Relaxed surfaces of Fe2TiLa2Ca2BiRbO12 (P-1)

Miller indices refer to the conventional cell with roughly a = 5.5 Å, b = 5.5 Å, c = 19.7 Å, alpha = 99.2°, beta = 89.3°, gamma = 89.9°. A slab's termination, or an adsorbate's site, needn't be the most stable one. Unless it was free, the lattice is the bulk crystal's, which may come from another functional.

A (001) slab (2 Bi, 4 Ca, 4 Fe, 4 La, 24 O, 2 Rb and 2 Ti atoms, net moment 10 μB), relaxed in r2SCAN:
42
Lattice="5.52 0 0 0.0115 5.5297 0 0 0 32.8825" pbc="T T F"
Rb 2.967 2.509 7.913
Bi 0.154 5.425 8.397
O 0.162 1.928 8.611
O 3.663 5.182 8.647
O 0.687 4.974 10.435
O 2.649 2.242 10.637
Ca 0.355 2.601 10.744
Ca 2.986 5.351 10.763
O 4.63 1.226 12.241
O 4.211 3.962 12.238
Ti 3.072 2.4 12.375
Fe 0.272 5.162 12.471
O 1.862 0.823 12.827
O 1.513 3.576 12.801
La 0.323 2.213 14.474
O 3.448 2.453 14.461
La 3.025 4.977 14.481
O 5.431 5.204 14.456
O 1.848 0.805 16.143
O 1.49 3.573 16.147
Fe 3.053 2.376 16.441
Fe 0.299 5.141 16.441
O 4.617 1.178 16.735
O 4.258 3.947 16.74
O 2.659 2.299 18.422
La 0.264 2.539 18.408
O 0.687 5.078 18.427
La 3.093 5.305 18.402
O 4.593 1.176 20.081
O 4.244 3.928 20.055
Fe 0.326 5.12 20.411
Ti 3.034 2.352 20.508
O 1.895 0.789 20.644
O 1.477 3.526 20.641
Ca 0.231 2.151 22.139
Ca 3.132 4.931 22.119
O 3.458 2.51 22.246
O 5.431 5.307 22.448
O 2.455 5.099 24.235
O 0.424 2.824 24.272
Bi 0.444 4.857 24.485
Rb 3.139 2.243 24.97

A (101) slab (4 Bi, 8 Ca, 8 Fe, 8 La, 48 O, 4 Rb and 4 Ti atoms, net moment 20 μB), relaxed in r2SCAN with the first 35 atoms held:
84
Lattice="5.5297 0 0 2.365 19.9849 0 0 0 28.4339" pbc="T T F"
O 5.999 4.67 12.348
La 4.997 14.489 12.306
O 1.168 0.857 12.423
Bi 2.509 4.856 12.425
O 2.472 14.356 12.713
O 3.962 0.75 12.845
O 3.99 12.01 12.857
Fe 2.394 16.372 12.851
O 2.315 18.389 12.989
Bi 5.444 7.903 13.277
O 6.784 11.903 13.279
O 1.954 8.09 13.355
La 5.32 18.256 13.397
Ti 5.529 0.313 13.893
Ca 2.623 10.127 14.086
O 3.963 16.346 14.093
O 2.715 4.101 14.319
O 5.006 9.758 14.315
Ca 2.57 1.857 14.407
O 6.726 16.247 14.436
Fe 5.187 11.821 14.451
O 5.227 13.834 14.62
O 5.698 1.877 14.763
O 3.951 19.549 14.939
La 2.236 13.743 15.031
Rb 5.391 4.56 15.156
O 6.73 19.48 15.297
Fe 5.164 15.65 15.515
O 3.598 11.819 15.733
Rb 2.573 6.754 15.874
La 2.563 17.556 15.999
O 6.378 11.75 16.091
O 2.266 9.437 16.267
O 5.102 17.465 16.41
O 3.603 15.052 16.594
Bi 5.373 9.674 8.009
O 1.852 9.85 7.988
O 7.066 13.721 8.184
O 4.937 11.718 8.668
Ca 2.594 11.782 8.731
Fe 5.46 13.547 9.076
O 4.939 15.403 9.289
O 6.985 17.472 9.328
La 2.441 15.322 9.592
O 5.165 9.128 9.988
O 4.535 1.049 10.231
Fe 5.351 17.087 10.219
Rb 2.448 8.237 10.271
O 3.621 13.287 10.472
La 2.465 19.057 10.689
O 6.374 13.281 10.791
O 2.213 10.942 10.889
O 5.003 18.978 10.896
Ca 5.302 11.108 11.044
Fe 2.969 0.995 11.246
O 3.646 16.612 11.313
O 2.893 2.937 11.539
Ca 5.346 2.64 11.681
O 6.331 16.431 11.728
Ti 2.437 12.484 11.779
O 5.306 7.266 15.274
Ca 5.446 9.305 16.393
Fe 5.225 19.447 16.612
O 3.028 1.517 16.755
Ca 5.399 1.11 16.906
O 6.42 14.94 17.041
Ti 2.691 11.048 17.091
La 5.236 12.897 17.785
O 3.631 19.456 17.82
O 0.522 2.98 17.941
Bi 2.551 3.209 17.976
O 4.214 10.633 17.988
O 6.517 19.056 18.039
O 2.253 12.772 18.088
Fe 2.64 14.739 18.187
O 2.317 16.747 18.613
La 5.337 16.614 18.654
O 4.271 14.594 19.152
Ti 2.702 18.619 19.233
Ca 3.063 0.084 19.754
O 2.845 2.302 19.785
O 4.289 18.14 20.049
O 7.552 19.761 20.405
Rb 5.593 2.55 20.671

A (101) slab (6 Bi, 12 Ca, 12 Fe, 12 La, 72 O, 6 Rb and 6 Ti atoms, net moment 30 μB), relaxed in r2SCAN with the first 35 atoms held:
126
Lattice="5.5297 0 0 2.365 19.9849 0 0 0 33.7614" pbc="T T F"
O 5.227 13.834 14.62
O 5.698 1.877 14.763
O 3.951 19.549 14.939
La 2.236 13.743 15.031
Rb 5.391 4.56 15.156
O 6.73 19.48 15.297
Fe 5.164 15.65 15.515
O 3.598 11.819 15.733
Rb 2.573 6.754 15.874
La 2.563 17.556 15.999
O 6.378 11.75 16.091
O 2.266 9.437 16.267
O 5.102 17.465 16.41
Ca 5.394 9.457 16.623
O 3.603 15.052 16.594
Fe 5.142 19.479 16.579
O 2.957 1.557 16.716
O 5.249 7.213 16.712
Ca 5.341 1.187 16.944
O 6.365 14.953 16.938
Ti 2.434 11.002 17.137
La 5.009 13.044 17.634
O 0.48 3.225 17.675
Bi 2.52 3.411 17.753
O 3.544 19.397 17.751
O 2.484 12.911 18.041
O 4.002 10.565 18.185
Fe 2.405 14.927 18.179
O 6.339 19.289 18.173
O 2.327 16.944 18.317
Bi 5.455 6.458 18.605
O 1.266 10.457 18.607
O 1.965 6.645 18.682
La 5.331 16.81 18.724
Ti 2.376 18.853 19.221
Bi 5.367 9.639 8.096
O 1.845 9.82 8.051
O 7.065 13.696 8.206
O 4.941 11.688 8.728
Ca 2.595 11.767 8.762
Fe 5.462 13.536 9.105
O 4.938 15.392 9.275
O 6.994 17.47 9.292
La 2.441 15.332 9.587
O 5.166 9.101 10.087
Fe 5.362 17.081 10.191
O 4.518 1.053 10.302
Rb 2.442 8.233 10.326
O 3.624 13.298 10.492
La 2.458 19.041 10.7
O 6.379 13.305 10.823
O 2.201 10.962 10.923
O 5.013 18.961 10.87
Ca 5.318 11.106 11.103
Fe 2.968 0.928 11.322
O 3.668 16.627 11.305
O 2.895 2.867 11.727
O 6.364 16.425 11.685
Ca 5.325 2.603 11.77
Ti 2.442 12.517 11.789
O 5.964 4.675 12.343
La 4.993 14.539 12.318
O 1.145 0.784 12.378
Bi 2.479 4.829 12.406
O 2.513 14.395 12.76
O 3.977 11.971 12.877
Fe 2.417 16.386 12.859
O 3.916 0.628 12.957
O 2.283 18.38 13.015
O 1.889 8.162 13.283
O 6.783 11.949 13.307
Bi 5.436 7.876 13.428
La 5.292 18.259 13.357
Ti 0.039 0.273 13.921
Ca 2.608 10.216 14.082
O 3.961 16.373 14.122
O 4.987 9.722 14.295
Ca 2.569 1.931 14.376
O 2.684 4.216 14.36
Fe 5.194 11.87 14.426
O 6.721 16.244 14.45
Ca 2.606 8.668 19.434
O 3.965 14.884 19.423
O 4.988 8.406 19.518
O 2.734 2.635 19.645
Fe 5.23 10.349 19.75
Ca 2.603 0.41 19.774
O 6.731 14.825 19.799
O 5.272 12.41 19.944
O 0.185 0.405 20.123
La 2.225 12.289 20.311
O 3.915 18.064 20.336
Rb 5.416 3.095 20.58
O 6.701 17.965 20.573
Fe 5.162 14.168 20.831
O 5.326 5.907 20.867
O 3.596 10.406 20.992
Rb 2.585 5.326 21.179
O 6.411 10.251 21.336
La 2.509 16.073 21.371
Ca 5.439 7.924 21.742
O 2.242 8.035 21.848
O 4.957 15.942 21.782
O 3.624 13.539 21.88
Fe 5.202 17.942 21.929
O 3.056 0.031 22.089
O 6.457 13.555 22.339
Ca 7.774 19.591 22.252
Ti 2.715 9.672 22.441
La 5.267 11.486 23.04
O 3.676 18.034 23.221
O 0.532 1.478 23.267
Bi 2.558 1.731 23.307
O 4.266 9.326 23.321
O 6.554 17.537 23.308
O 2.194 11.358 23.402
Fe 2.661 13.293 23.49
La 5.351 15.145 24.013
O 2.356 15.273 23.959
O 4.29 13.13 24.456
Ti 2.729 17.142 24.584
Ca 5.43 18.603 25.018
O 2.858 0.834 25.115
O 4.307 16.678 25.411
O 7.525 18.273 25.725
Rb 5.6 1.068 26.011

A (010) slab (4 Bi, 8 Ca, 8 Fe, 8 La, 48 O, 4 Rb and 4 Ti atoms, net moment 20 μB), relaxed in r2SCAN with the first 33 atoms held:
84
Lattice="5.52 0 0 -0.2817 19.5441 0 0 0 27.7258" pbc="T T F"
O 1.339 16.026 11.619
Ca 0.078 6.557 11.813
Ti 2.794 4.905 11.886
O 4.034 16.651 11.92
La 0.043 2.807 12.034
O 3.166 2.861 12.27
Fe 2.772 0.892 12.513
O 2.095 18.467 12.756
La 5.218 18.522 12.992
O 1.227 4.677 13.107
Ti 2.468 16.423 13.14
Ca 5.183 14.771 13.214
O 3.923 5.303 13.407
O 2.898 14.736 13.586
O 1.212 1.376 13.651
Rb 2.575 12.029 13.718
O 3.979 0.849 14.108
O 0.401 7.235 14.117
O 3.381 9.077 14.055
Bi -0.114 9.34 14.217
O -0.163 12.75 14.222
O 0.909 16.474 14.319
Ca 2.708 6.987 14.545
Fe -0.007 5.264 14.623
O 3.677 17.122 14.631
La 2.744 3.247 14.766
O 5.149 3.309 14.983
Fe 0.017 1.338 15.242
O 0.124 18.912 15.5
La 2.529 18.974 15.717
O 1.596 5.099 15.853
Ca 2.565 15.234 15.939
Fe -0.24 16.957 15.861
Rb 2.555 11.093 8.085
O 3.77 4.34 8.264
O 3.337 8.329 8.757
O 3.8 0.219 8.862
Bi 5.36 8.588 8.925
O 5.23 11.187 8.984
Ca 2.659 6.208 9.126
O 0.356 6.349 9.067
Fe 5.337 4.528 9.24
La 2.914 2.436 9.32
O 3.542 16.079 9.381
O 5.34 2.417 9.564
Fe 5.4 0.414 9.845
O 0.13 18.02 10.01
La 2.528 18.098 10.181
O 1.665 4.232 10.389
Fe 5.088 16.167 10.384
Ca 2.674 14.398 10.674
O 1.614 0.866 10.845
O 1.983 12.27 10.757
O 4.419 4.77 10.891
Bi -0.057 11.941 10.863
O 4.984 14.109 10.889
O -0.097 8.663 10.996
Rb 2.693 9.355 11.309
O 4.393 0.445 11.481
O 2.426 6.621 11.52
O 1.59 1.771 16.345
O 4.386 5.661 16.265
O -0.039 9.474 16.283
Bi -0.109 12.882 16.264
O 1.91 13.135 16.4
O 4.864 14.993 16.435
O 4.31 1.413 16.901
Rb 2.734 10.2 16.905
Ca 0.134 7.389 17.044
O 2.518 7.431 16.963
O 1.386 16.886 17.065
Ti 2.545 5.647 17.345
O 4.069 17.579 17.375
La -0.04 3.687 17.521
O 3.133 3.765 17.86
Fe 2.581 1.875 17.974
O 1.054 5.666 18.374
O 2.374 19.418 18.351
La -0.274 19.512 18.425
Ca 5.04 15.906 18.64
Ti 2.243 17.448 18.636
O 0.953 2.042 18.934
O 3.021 16.085 19.418
O 0.638 17.642 19.514

A (110) slab (6 Bi, 12 Ca, 12 Fe, 12 La, 72 O, 6 Rb and 6 Ti atoms, net moment 30 μB), relaxed in r2SCAN with the first 46 atoms held:
126
Lattice="7.8052 0 0 -2.4331 19.3941 0 0 0 28.5395" pbc="T T F"
La 5.248 16.631 12.027
O 3.18 18.28 12.287
O -0.214 18.874 12.363
La 0.152 1.129 12.623
La 4.007 1.118 12.667
O 2.226 2.778 12.685
Ca -0.097 4.877 12.717
O 4.288 7.019 12.664
O 5.554 3.367 12.78
Ca 3.709 4.85 12.811
O 3.628 12.646 13.279
Rb 3.617 9.922 13.441
O 0.254 6.961 13.534
Bi -0.174 10.344 13.531
O 5.376 14.779 13.641
O -0.848 12.388 13.801
O -0.146 16.421 13.833
Ti 3.443 14.33 13.881
Fe -0.431 14.421 13.853
O 5.389 18.107 13.983
O 6.095 0.985 14.144
O 1.513 14.161 14.143
Fe -0.465 18.373 14.27
Fe 3.438 18.373 14.27
O -0.009 3.19 14.397
O 3.214 16.366 14.395
O 1.486 18.638 14.557
O 1.65 0.93 14.707
Fe 1.935 2.931 14.687
Ti 5.866 3.022 14.658
O 2.352 4.963 14.738
O 3.933 2.572 14.899
Bi 1.678 7.007 15.008
O 1.25 10.39 15.005
Rb 5.692 7.429 15.099
O 5.681 4.706 15.261
Ca 5.6 12.502 15.729
Ca 1.601 12.474 15.822
O 3.755 13.984 15.76
O 5.021 10.332 15.876
O -0.722 14.574 15.854
La 1.352 16.222 15.916
La 5.302 16.233 15.873
O -0.716 17.871 16.177
O 3.696 18.466 16.252
La 4.061 0.721 16.512
O 5.083 11.285 8.109
Ca 5.158 13.423 8.325
O 5.942 0.186 8.469
O 1.864 0.419 8.742
O -0.543 13.623 8.743
La -0.131 1.606 8.845
O 5.716 3.212 8.817
La 4.002 1.432 8.859
O 2.085 3.394 8.908
Ca 4.188 4.95 9.162
Rb -0.224 10.86 9.242
O 4.128 7.131 9.6
Bi 3.839 10.78 9.623
O 3.377 12.868 9.962
O 1.477 15.009 10.035
Ti -0.383 14.823 10.052
O 3.587 16.841 10.103
O 5.336 14.713 10.231
Fe 3.363 14.975 10.172
Fe -0.51 18.648 10.241
Fe 3.459 18.733 10.233
O -0.596 16.739 10.423
O 1.427 18.95 10.355
Ti 1.937 3.537 10.73
O -2.367 19.056 10.65
O 3.83 3.149 10.754
Fe 5.853 3.249 10.817
O 5.82 1.324 10.93
O 0.13 2.942 10.94
O 5.942 5.249 10.926
Bi 5.538 7.333 11.062
Rb 1.8 7.844 11.083
O 5.294 10.782 11.066
O 1.889 5.202 11.296
Ca 1.752 12.942 11.813
O -0.29 14.145 11.795
O 1.086 10.768 11.941
Ca 5.446 12.913 11.923
La 1.446 16.797 11.961
O 3.186 15.02 12.066
O 6.123 2.331 16.474
La 0.058 0.554 16.578
Ca 3.863 4.438 16.616
O 0.417 6.583 16.599
O 1.794 3.206 16.745
Ca -0.248 4.409 16.726
O -0.385 12.15 17.244
O 4.015 6.569 17.474
Rb -0.296 9.508 17.457
Bi 3.771 10.018 17.477
O 3.367 12.103 17.614
O 1.373 14.409 17.599
O 3.489 16.027 17.61
Fe 3.455 14.102 17.723
Ti -0.433 13.814 17.81
O 5.479 14.202 17.785
O 1.438 17.69 17.889
O 2.1 0.612 18.117
O 5.449 17.795 18.184
O 3.973 2.638 18.309
Fe 3.417 18.013 18.306
Fe -0.419 18.098 18.299
O 5.722 0.511 18.437
Fe 5.946 2.376 18.367
O 0.027 2.342 18.505
Ti 1.887 2.528 18.488
O 5.932 4.483 18.577
Bi 5.47 6.571 18.917
O 5.181 10.22 18.939
Rb 1.727 6.491 19.298
Ca 5.121 12.402 19.377
O -0.581 13.957 19.632
O 3.593 14.14 19.723
La 1.635 15.745 19.694
La 5.307 15.92 19.68
O 2.046 3.728 19.797
O -0.36 16.933 19.798
O 3.367 17.165 20.071
Ca 4.151 3.928 20.215
O 4.226 6.066 20.43

A (10-1) slab (4 Bi, 8 Ca, 8 Fe, 8 La, 48 O, 4 Rb and 4 Ti atoms, net moment 20 μB), relaxed in r2SCAN with the first 34 atoms held:
84
Lattice="5.5297 0 0 2.388 20.1435 0 0 0 28.3517" pbc="T T F"
La 2.932 2.682 12.27
O 1.942 12.585 12.326
O 4.995 14.508 12.259
Bi 5.432 12.386 12.359
O 3.587 17.008 12.372
O 6.366 17.139 12.712
Fe 5.535 0.796 12.804
O 1.563 4.596 12.895
O 4.342 4.727 13.236
Bi 2.497 9.349 13.248
O 2.934 7.227 13.349
O 5.987 9.15 13.281
La 4.997 19.053 13.337
Ca 5.318 7.034 13.738
O 2.472 19.155 13.753
O 1.575 1.43 13.871
Ti 2.423 17.057 13.996
O 2.254 15.269 14.085
O 4.338 1.528 14.215
Fe 2.754 5.404 14.324
Ca 5.382 15.474 14.377
La 5.705 3.466 14.849
O 3.99 17.24 15.116
O 2.714 3.606 15.246
Rb 2.561 12.784 15.171
O 2.704 9.71 15.254
Fe 2.776 1.592 15.446
O 1.156 5.954 15.362
O 6.784 17.372 15.531
O 5.237 13.617 15.639
O 5.227 19.721 15.647
Rb 5.379 10.543 15.722
O 3.951 6.086 15.777
La 7.766 19.861 16.044
Bi 2.432 7.653 7.937
O 5.952 7.387 7.993
O 4.461 3.283 8.203
O 2.902 5.648 8.495
Ca 5.278 5.398 8.571
Fe 2.93 3.76 9.13
O 6.956 19.883 9.259
La 5.579 1.81 9.607
Rb 2.474 11.525 9.734
O 2.588 1.866 9.805
O 2.632 8.26 9.904
O 1.108 4.199 10.076
Fe 5.321 20.039 10.226
Rb 5.344 9.001 10.32
O 5.179 11.833 10.449
O 6.969 15.96 10.394
O 4.985 18.101 10.378
La 2.369 18.156 10.608
O 3.883 4.381 10.676
Ca 2.556 6.324 11.092
Fe 5.399 16.361 11.28
O 1.2 0.063 11.361
O 5.67 6.424 11.444
Ti 5.559 4.637 11.621
O 3.916 0.232 11.836
O 5.445 2.556 11.924
Ca 2.607 14.7 11.934
Fe 5.213 17.945 16.523
O 1.218 1.664 16.644
Ca 2.959 7.902 16.582
Ti 5.77 6.281 16.941
O 4.061 1.912 17.032
O 5.197 7.96 17.1
Ca 2.588 16.417 17.266
O 5.393 4.313 17.425
La 2.902 4.333 17.496
O 1.931 14.357 17.543
Bi 5.466 14.034 17.637
O 4.957 16.151 17.644
O 3.58 18.616 17.645
O 1.817 6.35 17.898
O 6.376 18.751 17.965
Fe 5.758 2.403 18.097
La 2.857 0.687 18.718
O 1.854 2.806 18.978
O 5.322 0.686 19.1
Ti 2.701 18.938 19.253
Ca 5.446 17.32 19.541
O 2.141 17.317 19.775
O 4.283 19.155 20.145

A (10-1) slab (6 Bi, 12 Ca, 12 Fe, 12 La, 72 O, 6 Rb and 6 Ti atoms, net moment 30 μB), relaxed in r2SCAN with the first 33 atoms held:
126
Lattice="5.5297 0 0 2.388 20.1435 0 0 0 33.6372" pbc="T T F"
O 3.99 17.24 15.116
O 2.714 3.606 15.246
Rb 2.561 12.784 15.171
O 2.704 9.71 15.254
Fe 2.776 1.592 15.446
O 1.156 5.954 15.362
O 6.784 17.372 15.531
O 5.237 13.617 15.639
O 5.227 19.721 15.647
Rb 5.379 10.543 15.722
O 3.951 6.086 15.777
La 7.766 19.861 16.044
Ca 2.558 7.853 16.516
Fe 5.187 17.923 16.569
O 1.215 1.655 16.678
O 5.686 8.058 16.808
Ti 5.518 6.27 16.897
O 3.977 1.753 17.022
O 5.468 4.172 17.14
Ca 2.623 16.293 17.155
O 5.006 16.1 17.544
La 2.943 4.274 17.556
Bi 5.444 13.978 17.645
O 1.954 14.177 17.612
O 3.598 18.6 17.657
O 6.378 18.731 17.998
Fe 5.547 2.387 18.089
O 1.575 6.188 18.181
O 4.354 6.319 18.521
Bi 2.509 10.941 18.533
La 2.621 0.501 18.623
O 2.946 8.819 18.634
O 5.999 10.742 18.566
Bi 2.427 7.653 7.937
O 5.949 7.384 7.985
O 4.459 3.314 8.205
O 2.897 5.672 8.577
Ca 5.28 5.425 8.66
Fe 2.928 3.751 9.141
O 6.983 19.872 9.23
La 5.578 1.814 9.586
Rb 2.487 11.528 9.577
O 2.611 1.828 9.778
O 2.616 8.287 9.896
O 1.113 4.128 10.077
Fe 5.352 20.028 10.202
Rb 5.337 8.994 10.309
O 5.203 11.835 10.271
O 7.051 16.057 10.368
O 4.958 18.102 10.351
La 2.432 18.198 10.595
O 3.864 4.326 10.714
Ca 2.545 6.298 11.048
Fe 5.458 16.423 11.24
O 1.249 0.088 11.377
O 5.656 6.359 11.353
Ti 5.556 4.571 11.644
O 3.951 0.184 11.814
O 5.431 2.518 11.913
Ca 2.63 14.764 11.886
O 4.993 14.658 12.016
Bi 5.44 12.461 12.148
O 1.972 12.64 12.128
La 2.889 2.592 12.235
O 3.601 16.999 12.43
Fe 5.55 0.745 12.811
O 6.377 17.201 12.762
O 1.566 4.563 12.894
Bi 2.493 9.329 13.225
O 4.395 4.73 13.295
O 2.934 7.188 13.281
O 5.992 9.095 13.276
La 4.981 19.033 13.346
Ca 5.343 6.981 13.641
O 2.495 19.167 13.795
O 1.562 1.427 13.904
Ti 2.441 17.059 13.968
O 2.225 15.261 14.086
O 4.335 1.504 14.252
Fe 2.775 5.4 14.285
Ca 5.363 15.477 14.302
La 5.699 3.446 14.836
O 0.074 0.616 19.047
Ca 5.332 8.624 18.954
O 1.566 3.011 19.193
Ti 2.435 18.634 19.262
O 2.268 16.864 19.372
O 4.343 3.187 19.525
Fe 2.787 6.993 19.587
Ca 5.378 17.061 19.657
La 5.642 5.118 20.162
O 4 18.876 20.428
O 2.545 5.221 20.564
O 1.19 7.724 20.577
O 2.732 11.263 20.558
Rb 2.563 14.419 20.558
Fe 2.775 3.228 20.715
O 6.787 18.969 20.826
O 2.898 1.239 20.946
O 4.054 7.427 21.037
O 5.214 15.267 21.032
Rb 5.478 11.966 21.147
La 5.393 1.354 21.259
Ca 2.973 9.339 21.721
Fe 5.238 19.57 21.826
O 1.255 3.223 21.976
Ti 5.816 7.84 22.201
O 4.092 3.595 22.292
O 5.119 9.461 22.398
Ca 2.592 18.081 22.591
O 5.496 5.903 22.727
La 2.94 5.884 22.833
O 1.214 0.146 22.919
O 1.935 16.016 22.879
Bi 5.471 15.698 23.016
O 4.951 17.801 22.985
O 1.868 7.937 23.14
O 4.021 0.2 23.248
Fe 5.794 3.996 23.404
La 2.874 2.271 23.94
O 1.888 4.387 24.3
O 5.3 2.312 24.396
Ti 0.331 0.437 24.532
Ca 5.473 18.958 24.872
O 7.705 18.955 25.066
O 1.912 0.653 25.425

A (11-1) slab (6 Bi, 12 Ca, 12 Fe, 12 La, 72 O, 6 Rb and 6 Ti atoms, net moment 30 μB), relaxed in r2SCAN with the first 54 atoms held:
126
Lattice="7.8052 0 0 1.4763 19.3798 0 0 0 29.0933" pbc="T T F"
O 2.226 4.354 12.232
O 5.554 4.951 12.206
O 8.059 8.623 12.224
La 4.007 2.725 12.547
La 7.957 2.727 12.502
O 5.613 0.462 12.623
O 2.219 1.059 12.578
La 5.302 18.176 12.654
La 9.157 18.174 12.699
O 1.25 12.278 12.977
O 3.755 15.95 12.995
O 7.083 16.547 12.969
Ca 5.6 14.491 13.262
Ca 1.601 14.483 13.359
Bi 1.678 8.964 13.659
Rb 5.692 9.396 13.663
O 7.796 5.102 13.826
O 2.352 6.908 13.804
O 5.021 12.395 13.842
O 6.095 2.891 14.021
Ti 5.866 4.99 14.116
Fe 1.935 4.906 14.162
O 7.823 0.633 14.319
O 3.933 4.597 14.442
O 5.681 6.76 14.368
Fe 1.968 0.951 14.547
Fe 5.871 0.951 14.547
O 3.764 18.331 14.51
O 1.65 2.95 14.583
O 7.537 14.521 14.725
O 1.48 16.684 14.652
O 3.919 1.268 14.774
Fe 3.478 16.375 14.931
Ti 7.352 16.292 14.978
O 7.124 18.39 15.072
O 8.197 8.886 15.252
O 3.062 14.373 15.289
O 5.422 16.179 15.267
Rb 7.526 11.885 15.43
Bi 3.735 12.317 15.435
Ca 3.812 6.798 15.734
Ca 7.618 6.79 15.831
O 6.135 4.735 16.124
O 1.658 5.331 16.098
O 4.164 9.003 16.117
La 4.061 3.107 16.394
La 7.916 3.105 16.439
O 1.718 0.842 16.515
O 6.129 1.44 16.47
La 9.212 18.556 16.546
La 5.261 18.554 16.591
O 5.159 12.658 16.869
O 7.664 16.331 16.887
O 3.188 16.927 16.861
Ca 4.07 5.751 8.222
O 2.137 4.38 8.276
O 4.065 7.935 8.282
O 5.747 4.022 8.356
O 5.966 0.979 8.609
La 7.592 2.506 8.837
La 4.064 2.357 8.861
Rb 1.693 8.956 9.487
Bi 5.427 8.539 9.658
Ca 1.355 14.066 9.877
O 1.958 2.346 9.991
O 1.104 11.889 10.012
Ti 1.937 4.623 10.093
O 5.955 6.551 10.099
O 3.869 4.522 10.206
Fe 5.842 4.574 10.306
O 1.855 6.383 10.407
O 3.426 14.344 10.429
Fe 5.856 0.376 10.496
O 3.859 0.51 10.452
O 7.833 4.28 10.499
O 5.72 2.604 10.739
O 7.569 17.917 10.71
Fe 1.951 0.538 10.761
O 7.81 0.822 10.834
O 5.373 16.223 10.934
Ti 3.535 15.996 11.14
Fe 7.276 16.127 11.143
O 3.284 17.992 11.152
O 4.153 8.666 11.269
O 1.487 15.88 11.316
Rb 3.627 11.633 11.395
O 7.278 14.044 11.358
Bi 7.603 11.912 11.583
Ca 7.751 6.418 11.783
Ca 3.723 6.426 11.872
Ca 1.69 14.855 17.222
Ca 5.468 14.863 17.311
Bi 5.615 9.369 17.51
O 5.94 7.238 17.735
Rb 1.786 9.648 17.698
O 3.926 5.401 17.777
O 1.26 12.615 17.824
O 2.13 3.289 17.941
Fe 5.942 5.155 17.951
Ti 1.878 5.285 17.953
O 7.845 5.059 18.159
O 3.932 1.08 18.259
Fe 1.986 1.363 18.332
O 5.649 3.365 18.384
O 7.498 18.677 18.355
O 7.883 1.392 18.641
Fe 5.886 1.526 18.597
O 5.385 17.001 18.594
O 1.987 6.937 18.665
O 3.558 14.898 18.687
Fe 7.376 16.707 18.788
O 1.544 16.759 18.887
O 7.263 14.731 18.994
Ti 3.476 16.658 19.001
O 4.309 9.392 19.081
O 3.455 18.935 19.102
Ca 4.058 7.215 19.216
Bi 7.791 12.742 19.435
Rb 3.721 12.325 19.606
La 9.154 18.924 20.233
La 5.627 18.776 20.256
O 5.776 0.922 20.484
O 7.472 17.259 20.738
O 1.349 13.346 20.812
O 3.276 16.901 20.817
Ca 1.344 15.53 20.871
